Relaxed structures from a DFT study of interstitial F at the Frank partial of interstitial type in Si (Fd-3m)

They can include metastable forms and reference structures, such as a clean host or a free molecule. Learned potentials proposed many of the starting structures, and made any amorphous part.

The defect in the dipole's cell (FSi624, charge -1), relaxed in r2SCAN:
625
Lattice="20.0514 -20.3168 -0.0005 20.2121 20.3168 -0.0013 0 0 15.3992" pbc="T T T"
Si 25.349 -12.4 0.02
Si 18.631 -9.757 0.018
Si 14.109 -9.133 0.003
Si 20.882 -9.019 0.039
Si 14.134 -6.745 0.042
Si 25.553 6.803 0.036
Si 18.811 9.022 0.038
Si 25.596 9.191 0
Si 21.061 9.77 0.016
Si 14.346 12.395 0.02
Si 25.366 -10.059 0.059
Si 27.653 -9.536 0.103
Si 27.653 -7.156 0.119
Si 20.908 -6.669 0.079
Si 29.924 -6.593 0.132
Si 23.188 -5.997 0.1
Si 16.366 -5.884 0.067
Si 23.222 -3.626 0.14
Si 16.385 -3.507 0.118
Si 11.809 -2.796 0.12
Si 18.66 -2.734 0.129
Si 21.032 2.748 0.127
Si 27.846 3.352 0.091
Si 23.302 3.535 0.114
Si 16.455 3.608 0.14
Si 23.33 5.914 0.064
Si 16.502 5.983 0.1
Si 9.777 6.558 0.132
Si 18.781 6.671 0.078
Si 12.043 7.138 0.119
Si 12.044 9.517 0.103
Si 14.328 10.052 0.058
Si 29.95 -4.206 0.181
Si 25.514 -2.956 0.169
Si 18.711 -0.364 0.193
Si 20.983 0.377 0.193
F 28.133 1.547 0.205
Si 14.169 2.9 0.168
Si 9.756 4.163 0.177
Si 25.443 -0.537 0.285
Si 14.181 0.482 0.282
Si 11.922 -0.287 0.425
Si 27.76 -0.238 0.461
Si 8.303 -1.335 1.472
Si 31.362 1.351 1.47
Si 6.015 -1.135 1.596
Si 33.654 1.148 1.598
Si 19.737 -19.146 1.749
Si 35.843 -1.945 1.738
Si 33.732 -1.115 1.657
Si 5.951 1.126 1.653
Si 3.84 1.954 1.737
Si 37.801 1.983 1.731
Si 22.088 18.349 1.73
Si 19.94 19.159 1.748
Si 17.542 -15.99 1.835
Si 6.406 -4.766 1.839
Si 8.522 -3.629 1.841
Si 31.163 3.659 1.841
Si 33.284 4.796 1.836
Si 22.143 16.006 1.834
Si 24.11 -16.063 1.868
Si 19.74 -15.203 1.853
Si 26.436 -13.256 1.945
Si 13.056 -13.189 1.87
Si 19.736 -12.872 1.897
Si 15.242 -12.218 1.888
Si 21.973 -12.151 1.919
Si 15.254 -9.857 1.926
Si 10.805 -9.543 1.894
Si 17.486 -9.012 1.947
Si 10.872 -7.174 1.888
Si 33.339 -4.741 1.899
Si 35.632 -4.247 1.868
Si 6.356 4.737 1.897
Si 28.831 7.248 1.895
Si 22.211 9.033 1.945
Si 28.898 9.615 1.896
Si 24.44 9.891 1.926
Si 17.718 12.154 1.918
Si 24.454 12.249 1.886
Si 19.954 12.883 1.896
Si 13.259 13.25 1.946
Si 26.64 13.224 1.866
Si 19.947 15.215 1.852
Si 28.74 -10.449 2.032
Si 21.996 -9.817 1.961
Si 24.274 -9.199 1.987
Si 31.01 -7.513 2.045
Si 24.296 -6.839 2.024
Si 17.51 -6.649 1.989
Si 12.98 -6.003 1.972
Si 19.773 -5.884 2.008
Si 12.978 -3.575 2.036
Si 19.808 -3.52 2.05
Si 24.451 2.745 2.043
Si 19.885 3.532 2.05
Si 19.923 5.895 2.006
Si 26.706 6.104 1.98
Si 13.112 6.207 2.048
Si 22.184 6.67 1.988
Si 15.393 6.827 2.022
Si 8.691 7.49 2.042
Si 15.419 9.19 1.986
Si 17.695 9.818 1.96
Si 10.958 10.429 2.033
Si 26.579 -6.236 2.05
Si 26.611 -3.836 2.096
Si 22.096 -2.796 2.07
Si 15.233 -2.722 2.051
Si 22.118 -0.418 2.126
Si 17.574 0.428 2.126
Si 17.599 2.803 2.068
Si 10.793 3.157 2.136
Si 26.674 3.681 2.092
Si 13.072 3.802 2.084
Si 28.904 -3.258 2.166
Si 15.311 -0.33 2.179
Si 24.382 0.345 2.193
Si 10.881 0.722 2.426
Si 28.839 -0.861 2.524
Si 8.828 -0.064 3.334
Si 30.872 0.065 3.336
Si 5.039 -1.928 3.543
Si 34.634 1.947 3.544
Si 32.544 -1.597 3.582
Si 2.883 -1.159 3.645
Si 36.791 1.175 3.643
Si 7.152 1.597 3.573
Si 20.752 -18.343 3.678
Si 36.84 -1.14 3.663
Si 2.839 1.154 3.662
Si 18.927 18.356 3.677
Si 20.818 -16 3.773
Si 23.037 -15.266 3.796
Si 16.445 -15.221 3.765
Si 23.067 -12.953 3.841
Si 16.408 -12.897 3.809
Si 18.625 -12.097 3.826
Si 11.949 -10.209 3.819
Si 7.598 -7.696 3.799
Si 9.722 -6.525 3.804
Si 5.2 -4.217 3.755
Si 9.747 -4.141 3.79
Si 32.253 -3.884 3.821
Si 7.442 3.881 3.819
Si 29.946 4.185 3.788
Si 34.486 4.239 3.752
Si 29.98 6.573 3.803
Si 32.1 7.746 3.796
Si 27.75 10.261 3.823
Si 21.069 12.112 3.825
Si 23.284 12.919 3.808
Si 16.625 12.957 3.841
Si 23.242 15.242 3.765
Si 16.652 15.272 3.796
Si 18.868 16.012 3.773
Si 25.349 -12.4 3.871
Si 25.366 -10.059 3.91
Si 18.633 -9.756 3.868
Si 14.102 -9.14 3.854
Si 20.884 -9.015 3.889
Si 14.133 -6.749 3.894
Si 20.912 -6.664 3.93
Si 16.365 -5.886 3.917
Si 23.333 5.908 3.915
Si 16.502 5.983 3.95
Si 18.781 6.671 3.929
Si 25.555 6.807 3.909
Si 18.811 9.022 3.888
Si 25.596 9.193 3.859
Si 21.061 9.77 3.867
Si 14.328 10.052 3.909
Si 14.346 12.395 3.872
Si 27.653 -9.536 3.955
Si 27.654 -7.157 3.974
Si 29.926 -6.597 3.993
Si 23.192 -5.984 3.951
Si 23.235 -3.609 3.993
Si 16.384 -3.508 3.969
Si 25.52 -2.907 4.022
Si 11.809 -2.796 3.971
Si 18.66 -2.735 3.979
Si 18.711 -0.364 4.043
Si 20.983 0.375 4.044
Si 21.035 2.747 3.978
Si 27.904 2.816 3.963
Si 14.17 2.899 4.018
Si 23.309 3.526 3.971
Si 16.456 3.608 3.99
Si 9.756 4.163 4.027
Si 9.777 6.558 3.982
Si 12.043 7.138 3.97
Si 12.044 9.517 3.955
Si 29.95 -4.214 4.055
Si 25.509 -0.487 4.138
Si 14.181 0.482 4.132
Si 11.922 -0.287 4.276
Si 27.763 0.281 4.282
Si 8.302 -1.334 5.322
Si 31.375 1.351 5.328
Si 6.015 -1.134 5.446
Si 33.664 1.149 5.449
Si 33.737 -1.113 5.512
Si 5.95 1.127 5.503
Si 19.735 -19.145 5.598
Si 35.845 -1.945 5.59
Si 3.839 1.954 5.588
Si 37.799 1.984 5.58
Si 22.087 18.351 5.58
Si 19.939 19.16 5.598
Si 24.11 -16.063 5.718
Si 17.542 -15.989 5.684
Si 19.74 -15.202 5.703
Si 13.053 -13.193 5.717
Si 19.738 -12.87 5.747
Si 15.238 -12.218 5.737
Si 10.801 -9.551 5.741
Si 10.873 -7.181 5.737
Si 6.405 -4.765 5.69
Si 33.338 -4.738 5.749
Si 35.632 -4.247 5.719
Si 8.522 -3.628 5.692
Si 31.166 3.652 5.688
Si 6.356 4.737 5.747
Si 33.281 4.794 5.686
Si 28.823 7.22 5.735
Si 28.901 9.591 5.739
Si 24.453 12.249 5.739
Si 19.953 12.883 5.746
Si 26.638 13.226 5.718
Si 19.947 15.215 5.702
Si 22.142 16.009 5.683
Si 26.437 -13.256 5.795
Si 21.976 -12.148 5.769
Si 15.254 -9.858 5.775
Si 21.999 -9.813 5.811
Si 24.277 -9.191 5.836
Si 17.485 -9.012 5.796
Si 17.51 -6.65 5.838
Si 12.979 -6.005 5.821
Si 26.725 6.03 5.816
Si 22.186 6.666 5.838
Si 22.212 9.03 5.795
Si 15.419 9.189 5.835
Si 17.695 9.818 5.81
Si 24.439 9.891 5.78
Si 17.718 12.154 5.768
Si 13.259 13.253 5.796
Si 28.741 -10.45 5.883
Si 31.01 -7.514 5.901
Si 24.302 -6.828 5.872
Si 26.584 -6.215 5.898
Si 19.773 -5.884 5.858
Si 26.622 -3.808 5.936
Si 12.979 -3.576 5.885
Si 19.808 -3.521 5.9
Si 22.094 -2.796 5.92
Si 15.233 -2.722 5.901
Si 24.465 2.732 5.897
Si 17.601 2.802 5.918
Si 19.887 3.53 5.9
Si 26.715 3.593 5.877
Si 13.073 3.801 5.933
Si 19.924 5.894 5.856
Si 13.112 6.205 5.897
Si 15.393 6.827 5.871
Si 8.691 7.49 5.892
Si 10.959 10.428 5.886
Si 28.9 -3.165 5.99
Si 22.119 -0.421 5.975
Si 15.311 -0.331 6.029
Si 24.381 0.339 6.031
Si 17.575 0.427 5.975
Si 10.793 3.157 5.986
Si 28.811 -0.723 6.286
Si 10.882 0.722 6.276
Si 8.829 -0.063 7.184
Si 30.857 0.076 7.192
Si 5.037 -1.925 7.393
Si 32.532 -1.588 7.429
Si 7.151 1.597 7.422
Si 34.638 1.947 7.397
Si 20.749 -18.342 7.528
Si 2.881 -1.159 7.495
Si 36.841 -1.139 7.515
Si 2.837 1.154 7.512
Si 36.793 1.175 7.495
Si 18.927 18.356 7.529
Si 20.819 -16 7.623
Si 23.038 -15.265 7.645
Si 16.445 -15.22 7.615
Si 7.601 -7.705 7.644
Si 5.198 -4.214 7.604
Si 9.749 -4.143 7.638
Si 29.938 4.176 7.634
Si 34.486 4.239 7.602
Si 29.976 6.562 7.647
Si 32.095 7.741 7.643
Si 23.239 15.246 7.614
Si 16.654 15.271 7.646
Si 18.869 16.012 7.623
Si 23.068 -12.951 7.69
Si 16.407 -12.896 7.657
Si 25.35 -12.398 7.72
Si 18.624 -12.096 7.675
Si 11.947 -10.214 7.665
Si 18.634 -9.755 7.717
Si 14.099 -9.142 7.702
Si 20.885 -9.013 7.738
Si 14.132 -6.751 7.742
Si 9.722 -6.528 7.65
Si 32.251 -3.876 7.668
Si 7.441 3.881 7.669
Si 25.569 6.773 7.737
Si 18.81 9.022 7.738
Si 25.603 9.168 7.7
Si 21.06 9.769 7.716
Si 27.753 10.25 7.663
Si 21.068 12.112 7.674
Si 14.347 12.395 7.721
Si 23.28 12.925 7.655
Si 16.626 12.957 7.69
Si 25.368 -10.055 7.758
Si 27.654 -9.529 7.803
Si 27.655 -7.148 7.819
Si 20.914 -6.663 7.779
Si 29.92 -6.568 7.832
Si 23.194 -5.98 7.8
Si 16.364 -5.887 7.766
Si 23.238 -3.605 7.84
Si 16.384 -3.509 7.818
Si 11.809 -2.796 7.819
Si 18.659 -2.736 7.829
Si 21.039 2.744 7.827
Si 27.888 2.813 7.815
Si 23.314 3.522 7.815
Si 16.456 3.608 7.839
Si 23.338 5.902 7.764
Si 16.502 5.982 7.799
Si 9.777 6.557 7.832
Si 18.781 6.67 7.777
Si 12.044 7.134 7.819
Si 12.046 9.512 7.803
Si 14.329 10.052 7.758
Si 29.939 -4.169 7.878
Si 25.524 -2.899 7.868
Si 18.711 -0.365 7.892
Si 20.983 0.373 7.892
Si 14.17 2.899 7.867
Si 9.756 4.162 7.876
Si 25.511 -0.48 7.982
Si 14.182 0.482 7.981
Si 11.923 -0.287 8.125
Si 27.764 0.297 8.13
Si 8.302 -1.334 9.17
Si 31.376 1.357 9.177
Si 6.015 -1.134 9.296
Si 33.663 1.151 9.301
Si 19.735 -19.145 9.45
Si 35.839 -1.944 9.439
Si 33.728 -1.112 9.36
Si 5.95 1.127 9.353
Si 3.839 1.954 9.437
Si 37.798 1.984 9.432
Si 22.087 18.351 9.431
Si 19.939 19.16 9.45
Si 17.543 -15.989 9.533
Si 6.406 -4.765 9.536
Si 8.522 -3.628 9.539
Si 31.167 3.657 9.532
Si 33.282 4.797 9.535
Si 22.142 16.009 9.534
Si 24.11 -16.063 9.568
Si 19.741 -15.202 9.552
Si 26.437 -13.256 9.644
Si 13.054 -13.191 9.563
Si 19.738 -12.87 9.595
Si 15.239 -12.217 9.585
Si 21.976 -12.147 9.618
Si 15.254 -9.858 9.623
Si 10.801 -9.55 9.587
Si 17.486 -9.012 9.645
Si 10.873 -7.18 9.584
Si 33.339 -4.737 9.594
Si 35.633 -4.246 9.566
Si 6.356 4.737 9.597
Si 28.823 7.222 9.579
Si 22.211 9.03 9.642
Si 28.901 9.593 9.585
Si 24.438 9.893 9.612
Si 17.718 12.154 9.618
Si 24.453 12.25 9.579
Si 19.953 12.883 9.595
Si 26.638 13.226 9.56
Si 13.259 13.254 9.643
Si 19.947 15.215 9.552
Si 28.74 -10.449 9.73
Si 22 -9.812 9.66
Si 24.278 -9.19 9.685
Si 31.009 -7.513 9.732
Si 24.302 -6.828 9.72
Si 17.51 -6.65 9.687
Si 26.585 -6.215 9.746
Si 12.979 -6.005 9.669
Si 19.773 -5.884 9.706
Si 12.979 -3.576 9.734
Si 19.808 -3.521 9.749
Si 15.233 -2.722 9.75
Si 24.464 2.732 9.748
Si 19.886 3.53 9.746
Si 26.714 3.595 9.732
Si 19.924 5.893 9.704
Si 26.724 6.031 9.667
Si 13.112 6.205 9.748
Si 22.185 6.665 9.682
Si 15.393 6.827 9.721
Si 8.691 7.49 9.741
Si 15.419 9.189 9.685
Si 17.695 9.818 9.66
Si 10.959 10.429 9.727
Si 26.623 -3.808 9.78
Si 28.901 -3.161 9.836
Si 22.094 -2.797 9.767
Si 22.118 -0.421 9.824
Si 17.575 0.427 9.825
Si 17.6 2.802 9.767
Si 10.793 3.156 9.836
Si 13.073 3.801 9.783
Si 15.312 -0.331 9.879
Si 24.379 0.339 9.875
Si 28.808 -0.717 10.133
Si 10.881 0.722 10.125
Si 8.829 -0.065 11.033
Si 30.854 0.084 11.041
Si 5.039 -1.928 11.242
Si 32.525 -1.587 11.279
Si 2.884 -1.159 11.345
Si 36.79 1.175 11.347
Si 7.152 1.597 11.272
Si 34.634 1.947 11.251
Si 20.751 -18.343 11.378
Si 36.837 -1.14 11.363
Si 2.838 1.154 11.362
Si 34.489 4.24 11.449
Si 18.925 18.356 11.379
Si 20.818 -16 11.473
Si 23.037 -15.265 11.495
Si 16.448 -15.22 11.464
Si 23.067 -12.952 11.54
Si 16.409 -12.896 11.505
Si 18.626 -12.096 11.524
Si 11.949 -10.208 11.512
Si 7.598 -7.696 11.49
Si 9.722 -6.524 11.497
Si 5.2 -4.217 11.453
Si 9.747 -4.141 11.487
Si 32.258 -3.879 11.515
Si 7.442 3.881 11.518
Si 29.944 4.189 11.476
Si 29.98 6.576 11.491
Si 32.1 7.748 11.489
Si 25.594 9.196 11.538
Si 27.75 10.262 11.503
Si 21.069 12.112 11.523
Si 23.284 12.919 11.503
Si 16.625 12.957 11.54
Si 23.242 15.241 11.463
Si 16.651 15.272 11.495
Si 18.868 16.012 11.473
Si 25.349 -12.4 11.569
Si 25.366 -10.058 11.607
Si 18.633 -9.755 11.566
Si 14.102 -9.139 11.55
Si 20.885 -9.014 11.588
Si 14.133 -6.749 11.59
Si 20.913 -6.664 11.628
Si 23.193 -5.983 11.648
Si 16.365 -5.886 11.615
Si 23.333 5.908 11.612
Si 16.502 5.983 11.649
Si 18.781 6.671 11.626
Si 25.551 6.812 11.561
Si 18.811 9.022 11.587
Si 21.061 9.77 11.564
Si 14.328 10.052 11.607
Si 14.345 12.395 11.569
Si 27.653 -9.535 11.651
Si 27.653 -7.156 11.664
Si 29.924 -6.594 11.669
Si 29.953 -4.21 11.697
Si 23.236 -3.609 11.688
Si 16.384 -3.508 11.668
Si 25.522 -2.909 11.714
Si 11.809 -2.796 11.668
Si 18.659 -2.735 11.678
Si 18.711 -0.365 11.743
Si 20.983 0.374 11.741
Si 21.034 2.746 11.676
Si 27.901 2.818 11.667
Si 14.17 2.899 11.717
Si 23.307 3.525 11.66
Si 16.456 3.608 11.688
Si 9.756 4.163 11.726
Si 9.777 6.558 11.681
Si 12.043 7.138 11.669
Si 12.044 9.517 11.651
Si 25.505 -0.491 11.823
Si 14.181 0.482 11.831
Si 11.922 -0.287 11.975
Si 27.752 0.279 11.985
Si 8.303 -1.335 13.021
Si 31.364 1.359 13.036
Si 6.015 -1.135 13.145
Si 33.724 -1.112 13.209
Si 5.951 1.126 13.202
Si 33.654 1.151 13.154
Si 19.736 -19.146 13.299
Si 35.836 -1.943 13.289
Si 3.84 1.954 13.287
Si 37.8 1.984 13.281
Si 22.089 18.349 13.279
Si 19.94 19.159 13.298
Si 24.11 -16.063 13.417
Si 17.542 -15.99 13.384
Si 19.74 -15.203 13.402
Si 13.059 -13.185 13.409
Si 19.736 -12.871 13.446
Si 15.244 -12.215 13.433
Si 10.805 -9.542 13.434
Si 10.872 -7.173 13.432
Si 6.406 -4.766 13.388
Si 33.337 -4.74 13.445
Si 35.631 -4.246 13.417
Si 8.522 -3.629 13.389
Si 31.172 3.671 13.372
Si 6.356 4.737 13.447
Si 33.291 4.802 13.383
Si 28.831 7.25 13.419
Si 28.898 9.617 13.428
Si 24.454 12.249 13.433
Si 19.954 12.882 13.445
Si 26.64 13.224 13.412
Si 19.947 15.215 13.402
Si 22.143 16.006 13.383
Si 26.436 -13.256 13.493
Si 21.974 -12.149 13.468
Si 15.255 -9.855 13.472
Si 21.997 -9.815 13.51
Si 24.276 -9.196 13.534
Si 17.487 -9.011 13.494
Si 17.51 -6.649 13.536
Si 12.981 -6.003 13.518
Si 26.666 3.697 13.501
Si 26.704 6.114 13.492
Si 22.183 6.67 13.532
Si 22.211 9.033 13.493
Si 15.419 9.189 13.534
Si 17.695 9.818 13.509
Si 24.44 9.891 13.468
Si 17.718 12.154 13.468
Si 13.259 13.251 13.493
Si 28.74 -10.45 13.58
Si 31.008 -7.512 13.586
Si 24.299 -6.834 13.569
Si 26.583 -6.229 13.594
Si 19.773 -5.884 13.556
Si 26.623 -3.825 13.623
Si 12.978 -3.575 13.584
Si 19.808 -3.52 13.599
Si 22.096 -2.797 13.616
Si 15.233 -2.722 13.6
Si 24.451 2.744 13.599
Si 17.599 2.803 13.617
Si 19.884 3.532 13.596
Si 13.072 3.802 13.633
Si 19.923 5.895 13.555
Si 13.112 6.207 13.597
Si 15.393 6.827 13.57
Si 8.691 7.49 13.591
Si 10.958 10.43 13.58
Si 28.926 -3.256 13.658
Si 22.118 -0.419 13.676
Si 15.311 -0.33 13.728
Si 24.384 0.34 13.713
Si 17.574 0.428 13.675
Si 10.793 3.157 13.686
Si 28.855 -0.857 13.915
Si 10.881 0.722 13.975
Si 8.829 -0.065 14.883
Si 30.849 0.059 14.887
Si 5.039 -1.928 15.093
Si 32.53 -1.597 15.131
Si 7.152 1.596 15.122
Si 34.636 1.947 15.098
Si 20.752 -18.343 15.228
Si 2.883 -1.16 15.195
Si 36.84 -1.14 15.211
Si 2.839 1.153 15.211
Si 36.792 1.174 15.196
Si 18.927 18.355 15.227
Si 20.818 -16 15.323
Si 23.037 -15.266 15.345
Si 16.446 -15.22 15.315
Si 7.599 -7.698 15.345
Si 5.2 -4.217 15.304
Si 9.747 -4.141 15.338
Si 34.487 4.239 15.301
Si 30.02 4.32 15.327
Si 30 6.671 15.347
Si 32.129 7.78 15.342
Si 23.242 15.241 15.314
Si 16.652 15.272 15.345
Si 18.868 16.011 15.322
Si 23.067 -12.953 15.39
Si 16.406 -12.897 15.357
Si 18.623 -12.098 15.375
Si 11.954 -10.185 15.365
Si 9.723 -6.526 15.35
Si 32.256 -3.886 15.37
Si 7.442 3.881 15.368
Si 27.755 10.257 15.363
Si 21.069 12.112 15.374
Si 23.284 12.919 15.355
Si 16.625 12.957 15.39
